Relaxed structures: Fm-3m Au(111) on I-42d SiO2(101)

6 cells of Au(111) on 2 of SiO2(101), with [1-21] along [010]; the film is strained by +0.7% and −3.0% in the plane and +1.6% along its normal. The learned potential PET-MAD placed the film on the substrate, for up to three pairs of terminations. DFT then relaxed up to 6 Å on each side of the interface, with the rest of the substrate held and the rest of the film rigid, and the same atoms of each slab alone.

The interface (Au30O40Si20), relaxed in r2SCAN+rVV10:
90
Lattice="4.8856 0 0 0 8.7825 0 0 0 44.8" pbc="T T F"
O 2.975 2.514 6.693
Si 2.403 2.222 8.085
O 1.163 1.141 8.263
O 3.547 5.538 8.295
Si 4.617 6.591 8.748
O 4.251 8.094 8.783
O 1.742 3.575 8.871
O 1.177 6.148 9.12
Si 4.835 0.843 9.242
O 3.536 1.757 9.232
Si 2.328 4.968 9.26
O 2.955 5.136 10.74
O 0.502 0.658 10.753
Si 0 0.629 12.287
Si 2.443 5.02 12.287
O 1.221 3.969 12.356
O 3.664 8.36 12.356
O 4.359 2.066 12.794
O 1.916 6.458 12.794
O 1.221 0.164 13.232
O 3.664 4.555 13.232
Si 0 3.504 13.302
Si 2.443 7.895 13.302
O 0.527 3.425 14.824
O 2.97 7.816 14.824
Si 0 3.347 16.347
Si 2.443 7.738 16.347
O 3.664 2.295 16.416
O 1.221 6.687 16.416
O 1.916 0.393 16.854
O 4.359 4.784 16.854
O 1.221 2.882 17.292
O 3.664 7.273 17.292
Si 2.443 1.831 17.362
Si 0 6.222 17.362
O 2.97 1.752 18.884
O 0.527 6.143 18.884
Si 2.443 1.673 20.407
Si 0 6.065 20.407
O 1.221 0.622 20.476
O 3.664 5.013 20.476
O 1.916 3.111 20.914
O 4.359 7.502 20.914
O 3.67 1.213 21.346
O 1.223 5.6 21.346
Si 4.882 0.151 21.435
Si 2.449 4.554 21.424
O 3.054 4.564 22.916
O 0.45 8.776 22.968
O 1.165 3.562 24.312
Si 2.486 4.484 24.427
Si 0.188 0.044 24.561
O 4.511 1.494 24.96
O 2.073 5.955 24.98
O 4.048 7.674 25.067
O 1.616 8.555 25.267
Si 0.103 2.985 25.4
O 3.642 3.901 25.387
Si 2.586 7.325 25.679
O 0.851 2.991 26.812
Au 2.264 7.089 28.025
Au 2.233 4.273 28.408
Au 4.689 5.672 28.373
Au 4.677 8.495 28.355
Au 2.189 1.105 28.467
Au 4.491 2.632 28.551
Au 0.538 1.161 30.831
Au 2.956 2.658 30.804
Au 0.548 4.151 30.804
Au 3.005 5.602 30.776
Au 0.595 7.049 30.77
Au 3.01 8.474 30.814
Au 3.719 1.184 33.192
Au 1.276 2.648 33.192
Au 3.719 4.111 33.192
Au 1.276 5.575 33.192
Au 3.719 7.039 33.192
Au 1.276 8.503 33.192
Au 2.085 1.179 35.604
Au 4.528 2.642 35.604
Au 2.085 4.106 35.604
Au 4.528 5.57 35.604
Au 2.085 7.034 35.604
Au 4.528 8.497 35.604
Au 0.449 1.18 38.079
Au 2.892 2.643 38.079
Au 0.449 4.107 38.079
Au 2.892 5.571 38.079
Au 0.449 7.035 38.079
Au 2.892 8.498 38.079

The strained slab of Fm-3m Au(111) alone (Au30), relaxed in r2SCAN+rVV10:
30
Lattice="4.8856 0 0 0 8.7825 0 0 0 23.04" pbc="T T F"
Au 2.294 1.198 6.717
Au 4.737 2.663 6.72
Au 2.294 4.128 6.717
Au 4.737 5.593 6.716
Au 2.293 7.056 6.715
Au 4.736 8.518 6.708
Au 0.616 1.196 9.144
Au 3.059 2.661 9.144
Au 0.617 4.127 9.145
Au 3.06 5.591 9.144
Au 0.617 7.055 9.143
Au 3.061 8.516 9.143
Au 3.8 1.198 11.53
Au 1.357 2.661 11.53
Au 3.8 4.125 11.53
Au 1.357 5.589 11.53
Au 3.8 7.053 11.53
Au 1.357 8.516 11.53
Au 2.166 1.192 13.942
Au 4.609 2.656 13.942
Au 2.166 4.12 13.942
Au 4.609 5.583 13.942
Au 2.166 7.047 13.942
Au 4.609 8.511 13.942
Au 0.53 1.193 16.417
Au 2.973 2.657 16.417
Au 0.53 4.121 16.417
Au 2.973 5.585 16.417
Au 0.53 7.048 16.417
Au 2.973 8.512 16.417

The interface (Au30O40Si20), relaxed in r2SCAN+rVV10:
90
Lattice="4.8856 0 0 0 8.7825 0 0 0 46.08" pbc="T T F"
O 3.471 1.871 6.822
O 1.541 0.352 8.128
Si 2.915 1.295 8.112
O 3.87 0.234 8.998
Si 0.502 8.669 9.195
O 2.584 2.355 9.376
O 0.559 7.13 9.71
O 0.92 0.89 10.803
Si 2.225 2.09 10.881
O 3.503 5.454 10.889
Si 4.727 6.505 11.041
O 1.783 3.451 11.609
O 3.39 1.501 11.833
O 4.137 7.806 11.823
Si 2.345 4.955 11.927
O 1.043 5.884 11.899
Si 4.64 0.529 12.013
O 0.527 0.708 13.408
O 2.97 5.099 13.408
Si 0 0.629 14.93
Si 2.443 5.02 14.93
O 1.221 3.969 15
O 3.664 8.36 15
O 4.359 2.066 15.438
O 1.916 6.458 15.438
O 1.221 0.164 15.876
Si 0 3.504 15.945
O 3.664 4.555 15.876
Si 2.443 7.895 15.945
O 0.527 3.425 17.468
O 2.97 7.816 17.468
Si 0 3.347 18.99
Si 2.443 7.738 18.99
O 3.664 2.295 19.059
O 1.221 6.687 19.059
O 1.916 0.393 19.498
O 4.359 4.784 19.498
O 1.221 2.882 19.936
O 3.664 7.273 19.936
Si 2.443 1.831 20.005
Si 0 6.222 20.005
O 2.97 1.752 21.527
O 0.527 6.143 21.527
Si 2.428 1.705 23.049
O 0.9 1.176 23.068
Si 0.602 6.069 23.139
O 2.115 5.764 23.599
O 2.541 3.172 23.687
O 4.548 4.881 23.697
O 0.153 7.482 23.738
O 3.33 0.649 23.856
Si 4.879 0.257 24.058
Si 3.048 4.603 24.222
O 0.419 0.521 25.582
O 3.021 4.603 25.849
O 1.093 2.96 26.406
Si 0.206 1.631 26.736
O 3.541 2.131 26.695
Si 2.574 3.425 26.887
O 0.636 1.008 28.144
Au 2.384 4.013 29.182
Au 4.82 5.394 29.364
Au 2.323 6.824 29.514
Au 4.734 8.143 29.571
Au 2.481 1 29.66
Au 4.792 2.647 29.722
Au 4.111 0.982 31.947
Au 1.672 2.489 31.944
Au 1.623 5.35 31.895
Au 4.084 6.826 31.94
Au 4.066 3.961 31.987
Au 1.653 8.291 31.957
Au 0.943 0.993 34.338
Au 3.386 2.457 34.338
Au 0.943 3.92 34.338
Au 3.386 5.384 34.338
Au 0.943 6.848 34.338
Au 3.386 8.312 34.338
Au 2.577 0.987 36.751
Au 0.134 2.451 36.751
Au 2.577 3.915 36.751
Au 0.134 5.379 36.751
Au 2.577 6.842 36.751
Au 0.134 8.306 36.751
Au 4.213 0.989 39.225
Au 1.77 2.452 39.225
Au 4.213 3.916 39.225
Au 1.77 5.38 39.225
Au 4.213 6.843 39.225
Au 1.77 8.307 39.225
